Relaxed surfaces of Zr3C2 (R-3m)

Miller indices refer to the conventional cell with roughly a = 3.3 Å, c = 24.3 Å. A slab's termination, or an adsorbate's site, needn't be the most stable one. Unless it was free, the lattice is the bulk crystal's, which may come from another functional.

A (0001) slab (4 C and 6 Zr atoms), relaxed in r2SCAN:
10
Lattice="3.3372 0 0 -1.6686 2.8901 0 0 0 28.3483" pbc="T T F"
Zr 0 0 7.531
C 1.669 0.963 8.687
Zr 0 1.927 10.106
C 0 0 11.515
Zr 1.669 0.963 12.697
Zr 0 1.927 15.652
C 0 0 16.833
Zr 1.669 0.963 18.242
C 0 1.927 19.661
Zr 0 0 20.817
